Relaxed structures: amorphous La60Al40 oxide

A learned potential made each cell by melting and quenching, and DFT then relaxed it at 0 K.

A cell of the glass, with its volume free (Al16La24O60), relaxed in r2SCAN+rVV10:
100
Lattice="11.3577 0 0 0 11.3577 0 0 0 11.3577" pbc="T T T"
Al 1.545 8.908 0.056
O 11.308 8.166 0.164
La 7.697 7.525 0.306
O 5.595 8.887 0.374
La 10.09 10.421 0.563
Al 4.165 1.616 0.698
O 4.807 5.259 0.689
La 10.227 3.874 0.853
La 6.708 10.968 0.929
O 5.858 1.999 0.981
O 4.185 11.269 1.112
O 2.967 2.742 1.199
O 7.526 4.179 1.221
O 2.492 8.74 1.481
O 1.253 5.179 1.612
Al 6.102 4.992 1.835
La 4.309 7.398 1.765
O 8.234 9.47 1.82
O 9.216 1.227 2.24
O 6.583 6.646 2.267
La 0.053 6.98 2.762
O 11.347 2.68 2.925
O 9.945 5.279 2.97
O 10.672 10.546 2.969
La 3.083 10.519 3.08
La 7.445 2.518 3.153
La 2.189 3.58 3.167
O 6.525 0.166 3.344
Al 10.731 1.043 3.345
O 5.617 4.215 3.325
O 3.305 5.75 3.77
O 4.339 8.625 3.858
O 1.334 8.767 3.887
O 1.184 0.39 4.034
O 3.911 1.269 4.124
La 8.507 10.128 4.111
O 9.752 7.938 4.221
La 7.945 6.356 4.317
Al 0.404 10.158 4.317
Al 4.736 5.099 4.538
Al 5.478 0.696 4.652
O 8.186 4.04 4.765
La 10.402 3.831 4.913
O 7.108 8.627 4.89
O 10.007 1.061 5.047
Al 5.49 8.255 5.148
O 0.66 6.203 5.177
O 5.561 6.454 5.258
O 6.453 1.952 5.446
La 2.605 7.511 5.369
O 1.428 3.23 5.495
O 11.167 9.983 5.945
O 2.653 10.13 5.867
O 5.268 10.906 5.928
O 4.458 4.151 5.99
La 2.523 1.318 6.054
La 10.513 7.581 6.428
Al 5.758 3.132 6.56
Al 10.159 0.231 6.707
O 4.659 8.347 6.721
O 8.278 6.803 6.762
O 8.722 10.406 6.825
O 10.576 4.835 7.117
Al 4.255 10.045 7.097
Al 1.376 10.128 7.175
La 1.416 4.549 7.423
O 0.474 0.3 7.551
La 6.965 0.556 7.59
O 4.905 1.924 7.577
O 1.188 8.432 7.631
O 6.735 4.024 7.729
O 2.93 6.371 7.749
La 5.275 5.968 7.835
O 9.319 1.396 7.884
O 2.286 2.516 8.188
O 2.895 10.616 8.222
La 7.803 8.674 8.325
La 8.789 5.169 8.482
O 5.585 10.151 8.47
Al 1.978 7.405 8.798
Al 3.897 2.516 8.856
O 9.876 7.521 8.867
O 4.32 4.136 9.366
O 6.912 6.671 9.425
Al 9.007 1.679 9.597
O 0.901 6.237 9.575
La 1.023 1.19 9.796
O 7.316 1.153 9.89
O 8.84 3.361 10.093
O 2.656 8.227 10.179
O 3.895 1.466 10.273
Al 10.79 6.987 10.27
La 4.069 10.198 10.263
O 8.336 9.481 10.49
O 10.203 0.92 10.601
O 0.663 3.343 10.613
La 6.49 3.366 10.573
La 2.464 4.637 11.099
O 9.674 5.962 11.13
O 1.254 10.594 11.093

A cell of the glass, with its volume free (Al16La24O60), relaxed in r2SCAN+rVV10:
100
Lattice="11.4449 0 0 0 11.4449 0 0 0 11.4449" pbc="T T T"
O 4.123 0.16 0.528
O 6.83 0.357 0.496
O 4.618 6.103 0.791
O 1.394 8.524 0.916
O 9.502 6.373 1.045
O 2.267 2.105 1.129
O 11.22 3.768 1.19
Al 6.103 5.213 1.167
O 5.431 9.093 1.199
Al 5.542 10.853 1.254
O 5.942 3.503 1.371
La 10.296 9.554 1.58
La 2.043 10.896 1.668
O 2.163 4.799 1.846
La 0.418 6.386 1.827
Al 1.224 3.264 1.978
La 7.331 1.785 2.331
O 6.703 6.252 2.442
Al 8.441 6.534 2.451
O 9.008 11.141 2.839
O 0.278 0.055 2.949
O 9.481 2.27 2.923
La 4.34 7.495 2.909
O 5.813 11.357 2.929
O 8.885 8.097 3.048
La 4.076 2.841 3.182
O 2.96 9.434 3.233
Al 10.23 0.779 3.461
O 0.166 8.458 3.504
O 3.115 0.742 3.652
O 1.035 2.953 3.688
O 8.804 5.436 3.761
La 7.44 9.764 3.818
O 4.283 5.232 3.868
O 0.193 5.655 4.048
O 6.108 2.71 4.258
Al 1.643 8.92 4.314
La 10.219 3.759 4.444
O 5.643 8.442 4.55
La 6.473 5.091 4.795
O 2.516 7.524 4.989
La 4.394 10.678 4.987
La 1.473 1.123 5.149
La 2.256 5.219 5.129
La 10.077 7.267 5.114
O 10.488 1.064 5.217
O 3.181 3.031 5.388
O 1.663 10.113 5.654
O 6.643 11.051 5.716
O 8.709 9.116 5.81
O 8.196 3.593 5.873
O 8.03 6.379 6.416
La 6.792 1.668 6.599
O 5.255 6.263 6.664
La 6.544 8.244 6.834
La 10.097 10.618 6.758
O 4.272 0.904 6.91
O 0.013 7.789 6.924
Al 3.54 2.51 7.014
O 10.338 4.811 7.072
Al 8.539 4.866 7.064
O 4.419 9.468 7.245
La 2.398 8.296 7.307
O 1.87 2.23 7.55
O 2.586 5.82 7.568
O 8.806 0.867 7.744
O 4.725 3.626 7.677
Al 4.319 5.38 7.831
La 10.033 2.675 8.294
O 7.966 3.966 8.448
O 0.162 0.254 8.561
La 11.283 6.377 8.714
La 4.585 11.047 8.907
O 6.299 1.137 9.042
Al 1.346 1.482 9.042
O 9.77 9.824 9.04
O 6.978 9.035 9.156
O 0.931 8.912 9.393
O 4.788 5.621 9.517
O 9.113 7.059 9.665
Al 11.377 10.332 9.706
Al 8.623 8.715 9.812
O 2.618 0.672 9.899
O 0.503 2.747 9.942
La 6.209 3.461 9.856
O 3.509 8.518 10.088
La 8.24 0.184 10.185
O 10.113 4.714 10.251
O 9.319 2.171 10.644
O 4.073 2.909 10.562
O 1.337 6.481 10.624
La 5.55 7.721 10.713
Al 1.881 8.195 10.708
Al 8.914 5.817 10.91
La 2.993 4.89 10.998
Al 10.666 3.25 11.093
O 7.206 5.454 11.215
Al 3.316 1.546 11.27
O 8.608 9.362 11.421
O 11.368 10.81 11.367

A cell of the glass, with its volume free (Al16La24O60), relaxed in r2SCAN+rVV10:
100
Lattice="11.3289 0 0 0 11.3289 0 0 0 11.3289" pbc="T T T"
La 9.773 4.966 0.021
O 6.181 5.965 0.138
O 5.831 1.349 0.32
O 0.855 4.984 0.329
O 1.665 1.087 0.506
O 3.667 3.311 0.731
La 6.367 3.684 0.886
Al 7.825 8.45 0.926
O 6.091 8.51 0.925
O 8.92 7.097 1.15
O 1.683 7.346 1.33
La 10.871 8.434 1.318
La 10.984 1.148 1.417
Al 3.021 8.567 1.446
La 3.811 0.907 1.487
Al 5.603 6.768 1.633
La 7.393 0.429 1.736
Al 1.031 5.744 1.894
O 8.542 4.534 1.994
O 8.467 9.564 2.174
O 2.407 10.048 2.158
Al 3.624 4.048 2.32
O 5.037 5.106 2.417
O 4.194 7.649 2.393
O 10.836 6.267 2.623
Al 8.702 6.153 2.687
O 6.987 6.867 2.816
O 6.99 2.418 2.887
O 11.285 2.806 2.945
O 2.246 5.002 2.881
O 5.503 11.195 2.857
O 3.615 2.535 3.289
O 9.341 0.495 3.411
O 10.91 9.278 3.503
Al 9.336 10.07 3.697
La 6.013 9.029 3.796
La 9.132 3.134 3.941
O 8.836 5.776 4.443
La 1.598 3.255 4.596
La 6.325 5.215 4.599
La 3.129 6.756 4.641
La 1.732 10.363 4.551
La 5.523 1.671 4.819
O 3.868 9.182 4.938
O 8.394 9.197 4.886
La 10.566 7.307 5.134
O 5.419 7.18 5.214
O 3.942 4.649 5.273
O 3.712 0.328 5.52
O 1.119 1.126 5.463
O 7.368 3.205 5.602
O 0.721 5.48 5.576
O 1.475 8.245 5.711
O 6.199 10.924 5.691
O 10.323 3.326 6.133
Al 4.593 10.176 6.243
O 10.91 10.172 6.283
Al 0.179 4.446 6.911
O 6.326 5.645 6.983
La 10.687 1.086 7.064
Al 5.399 7.229 7.088
La 7.823 9.965 7.064
O 3.521 7.102 7.211
Al 2.42 8.502 7.195
O 5.734 8.954 7.202
O 4.846 2.345 7.282
O 1.601 3.428 7.263
La 2.805 1.242 7.381
O 9.8 7.876 7.515
La 8.155 4.088 7.563
La 4.121 4.57 7.649
O 3.28 10.018 7.554
Al 10.902 9.255 7.767
O 10.503 5.211 8.136
O 8.812 1.957 8.45
O 1.128 8.673 8.451
O 0.873 0.9 8.747
O 9.872 10.367 8.685
Al 9.798 6.696 8.824
O 6.643 10.877 8.913
O 5.546 7.076 8.979
La 5.91 1.652 9.306
O 6.007 4.163 9.298
O 8.256 6.005 9.369
O 2.704 4.969 9.458
O 3.622 0.898 9.731
Al 6.501 5.814 9.736
La 5.532 9.167 9.918
Al 9.22 2.099 10.15
La 1.811 6.805 10.14
La 1.825 10.689 10.124
O 10.769 7.059 10.248
La 1.818 3.067 10.445
Al 9.446 10.41 10.369
O 8.147 3.329 10.738
O 8.245 9.207 10.739
O 10.744 2.69 10.829
O 3.277 8.822 11.009
O 8.952 0.63 11.075
O 10.997 10.277 11.271

A cell of the glass, with its volume free (Al16La24O60), relaxed in r2SCAN+rVV10:
100
Lattice="11.5559 0 0 0 11.5559 0 0 0 11.5559" pbc="T T T"
O 2.669 7.844 0.095
La 2.533 1.326 0.243
O 9.823 5.699 0.316
Al 1.049 8.588 0.326
Al 6.256 8.519 0.471
O 4.588 0.251 0.589
O 3.663 3.319 0.752
O 9.82 8.694 0.835
O 10.076 0.232 0.924
La 6.437 3.058 1.143
O 4.857 9.126 1.376
O 10.661 3.459 1.509
O 7.392 7.705 1.507
O 4.498 6.231 1.609
Al 9.647 4.909 1.859
O 7.641 10.478 1.933
Al 8.545 8.945 2.011
O 7.956 4.567 2.061
O 1.115 8.858 2.053
O 1.098 1.101 2.175
La 11.429 10.607 2.538
Al 11.512 2.404 2.601
La 5.306 11.068 2.695
O 6.822 1.448 2.84
La 3.342 4.404 2.832
La 3.137 7.965 2.78
O 1.729 6.139 2.944
O 5.545 4.013 3.149
La 6.588 6.123 3.166
O 10.343 5.634 3.332
O 1.041 3.525 3.445
Al 0.455 5.195 3.635
O 9.245 9.046 3.691
La 8.618 0.517 3.793
O 4.167 1.298 3.826
O 10.511 1.756 3.863
O 6.521 8.53 4.207
O 4.484 6.67 4.474
O 3.902 9.451 4.628
O 0.847 10.858 4.653
La 2.205 1.437 4.803
La 5.926 2.653 4.949
Al 7.978 9.071 5.001
Al 5.065 8.226 5.113
O 3.294 3.918 5.237
O 6.946 5.166 5.385
O 0.518 5.388 5.395
La 10.635 7.382 5.539
O 8.14 1.955 5.633
O 7.785 10.683 5.606
La 10.214 3.145 6.061
Al 1.843 4.454 6.147
O 8.289 7.706 6.115
Al 11.521 10.879 6.143
O 10.453 9.544 6.492
O 10.783 0.846 6.561
O 1.042 2.953 6.561
Al 7.808 6.06 6.595
La 4.746 5.453 6.682
O 5.105 7.979 6.844
O 3.288 0.769 6.859
O 9.397 5.461 7.05
La 3.267 9.876 7.102
O 5.609 3.153 7.313
O 2.556 5.453 7.383
La 8.693 0.353 7.519
O 1.075 10.75 7.511
O 11.379 7.204 7.721
O 6.804 5.97 8.047
O 9.45 2.64 8.268
La 1.283 1.435 8.366
Al 10.166 6.175 8.502
O 5.014 10.162 8.622
La 4.76 1.263 8.655
La 6.605 8.291 8.754
La 11.422 9.258 8.838
La 7.333 3.512 8.881
O 2.251 8.602 8.869
O 7.072 0.953 9.017
O 11.166 5.01 9.321
La 1.671 6.329 9.29
O 9.253 7.313 9.558
O 2.86 0.129 9.733
O 2.864 2.783 9.666
O 9.949 11.075 9.743
O 5.547 3.293 10.341
O 3.568 5.486 10.44
O 0.308 1.483 10.601
Al 3.907 3.801 10.614
La 3.865 9.869 10.631
La 10.329 3.346 10.706
O 0.092 7.635 10.782
O 5.376 7.571 10.75
O 6.912 9.594 10.785
O 8.185 2.58 11.126
Al 11.07 11.535 11.06
La 7.98 0.045 11.244
Al 9.938 7.317 11.255
O 0.779 10.294 11.35
Al 4.065 6.717 11.552

A cell of the glass, with its volume free (Al16La24O60), relaxed in r2SCAN+rVV10:
100
Lattice="11.433 0 0 0 11.433 0 0 0 11.433" pbc="T T T"
O 10.88 6.671 0.12
Al 10.122 8.357 0.109
O 2.558 0.195 0.212
O 2.937 3.142 0.162
La 6.979 10.053 0.312
Al 8.791 1.587 0.457
O 4.634 9.881 0.483
O 5.576 6.806 0.683
O 1.861 8.134 0.651
O 0.313 3.63 0.858
Al 1.93 4.207 1.233
O 8.443 0.153 1.357
O 5.822 3.548 1.468
O 9.108 2.852 1.618
La 3.973 1.681 1.749
La 7.757 6.828 1.814
O 10.404 8.709 1.818
La 1.598 10.06 2.011
O 11.426 0.197 2.122
La 4.523 5.553 2.226
O 5.915 0.472 2.336
O 7.289 9.024 2.345
O 2.117 5.497 2.492
O 2.211 2.949 2.681
La 11.226 2.341 2.946
La 0.177 6.871 2.914
La 7.173 2.23 2.989
La 9.469 10.463 3.128
O 3.251 11.257 3.217
La 5.225 9.805 3.336
O 4.178 7.66 3.435
O 9.259 6.502 3.659
O 11.096 4.475 3.927
O 6.208 5.93 3.865
O 0.892 8.92 4.051
O 4.836 2.841 4.199
O 9.554 1.301 4.293
Al 9.57 5.016 4.567
O 8.268 3.774 4.717
La 2.065 4.465 4.751
Al 5.084 6.975 4.767
O 8.045 10.067 5.001
La 3.49 1.095 5.174
O 0.978 6.461 5.191
O 5.265 10.947 5.403
O 1.469 2.361 5.527
Al 8.845 2.272 5.563
Al 1.22 8.146 5.592
O 4.154 5.796 5.721
O 5.812 8.206 5.738
O 7.317 1.441 5.824
La 8.176 7.697 5.839
Al 6.971 11.151 5.833
La 5.902 4.002 5.981
O 9.668 5.627 6.209
O 2.719 8.119 6.635
O 9.746 3.032 6.859
O 0.033 8.411 6.873
O 7.215 5.823 7.014
Al 3.307 6.485 7.142
O 2.997 11.322 7.267
O 4.687 2.234 7.392
Al 8.658 4.614 7.351
O 2.187 5.134 7.411
La 4.643 9.482 7.432
La 0.366 2.194 7.536
O 6.827 10.731 7.54
O 7.388 3.431 7.737
La 0.001 6.084 7.765
O 8.392 8.26 8.033
Al 3.655 1.14 8.319
O 4.297 6.697 8.585
La 1.047 9.555 8.572
O 11.255 0.174 8.703
La 6.772 1.594 8.696
Al 7.588 9.629 8.688
O 9.27 5.36 8.854
O 2.356 2.065 8.976
O 0.224 3.768 9.297
La 7.105 6.488 9.352
O 1.171 7.327 9.403
La 3.313 4.268 9.496
O 6.165 8.916 9.497
O 3.209 9.64 9.539
O 4.691 0.512 9.641
O 8.342 10.885 9.687
Al 10.062 11.171 9.931
O 5.558 4.213 9.993
O 10.776 9.657 10.522
Al 3.791 10.829 10.693
O 10.099 1.302 10.785
La 3.974 7.775 10.775
La 1.034 1.773 10.897
O 7.46 2.279 10.927
La 9.998 4.377 10.881
Al 1.144 6.883 11.09
Al 6.602 3.819 11.334
O 2.323 5.578 11.301
O 8.403 8.094 11.261
O 7.794 5.137 11.395

A cell of the glass, with its volume free (Al16La24O60), relaxed in r2SCAN+rVV10:
100
Lattice="11.3307 0 0 0 11.3307 0 0 0 11.3307" pbc="T T T"
La 7.46 6.627 0.233
O 6.808 8.809 0.182
Al 1.084 3.069 0.278
O 2.296 1.783 0.402
O 4.963 6.81 0.649
O 8.177 3.608 0.696
Al 10.113 9.302 0.849
O 4.413 4.3 0.956
La 8.967 1.449 1.086
O 2.262 8.318 1.08
Al 1.624 0.317 1.185
La 11.178 6.015 1.179
La 4.829 9.125 1.382
O 1.192 4.066 1.714
O 9.142 8.066 1.66
O 6.4 1.87 1.998
O 0.192 0.915 2.116
Al 4.928 5.66 2.122
O 0.055 9.704 2.127
O 2.926 11.058 2.18
O 6.733 5.833 2.349
La 4.06 2.434 2.369
Al 1.467 8.729 2.648
O 8.998 10.667 2.738
O 10.003 5.004 2.828
Al 8.321 9.029 2.893
O 6.601 9.274 3.03
O 4.31 7.065 3.14
Al 10.699 11.043 3.142
La 7.722 3.877 3.19
O 0.747 7.229 3.193
O 9.282 2.038 3.522
La 0.135 3.094 3.47
O 4.744 4.356 3.573
La 6.88 0.452 3.879
O 2.497 1.691 3.921
Al 2.972 11.15 3.999
O 2.218 9.444 4.099
O 4.73 11.058 4.337
La 6.394 7.142 4.436
O 8.677 8.244 4.427
La 10.299 6.548 4.623
La 2.839 6.566 4.838
O 11.027 11.1 4.823
O 6.281 2.592 4.905
O 1.125 5.064 4.864
O 7.787 5.326 5.201
Al 5.148 3.993 5.392
Al 2.479 1.906 5.709
O 10.149 4.209 5.69
O 4.87 5.818 5.744
O 2.654 0.156 5.891
O 0.862 2.562 5.904
O 7.917 0.191 6.023
O 3.704 3.089 6.132
La 10.016 1.472 6.257
Al 0.485 4.26 6.251
La 0.99 9.786 6.341
Al 8.633 4.559 6.545
O 6.396 8.358 6.45
La 4.626 9.877 6.495
O 10.729 7.999 6.553
La 8.623 9.319 6.647
O 2.817 8.035 6.693
O 5.749 3.926 7.164
O 8.487 2.996 7.342
La 6.58 1.758 7.364
O 10.542 10.916 7.607
O 0.688 4.938 7.808
O 8.811 5.671 7.871
Al 4.04 3.42 7.966
La 5.945 6.179 7.953
O 5.566 11.014 8.162
O 2.696 10.029 8.33
O 2.479 2.513 8.362
Al 2.974 8.281 8.444
O 11.011 2.451 8.566
O 3.89 4.99 8.713
Al 1.115 3.526 8.775
La 10.427 7.135 8.832
O 8.602 8.66 8.841
O 4.966 2.303 9.068
O 4.487 7.703 9.061
La 3.582 0.455 9.619
O 1.767 7.769 9.623
La 10.897 0.402 9.676
La 9.168 3.786 9.671
O 6.797 4.996 9.944
O 7.947 1.521 10.004
La 7.111 10.351 10.003
O 1.327 4.274 10.369
La 3.351 5.944 10.6
O 9.746 5.833 10.709
La 6.113 3.068 10.992
Al 1.398 8.86 10.977
O 1.417 10.651 11.005
O 11.061 8.341 11.072
O 5.044 10.976 11.118
O 10.811 2.377 11.261
O 9.48 10.676 11.282
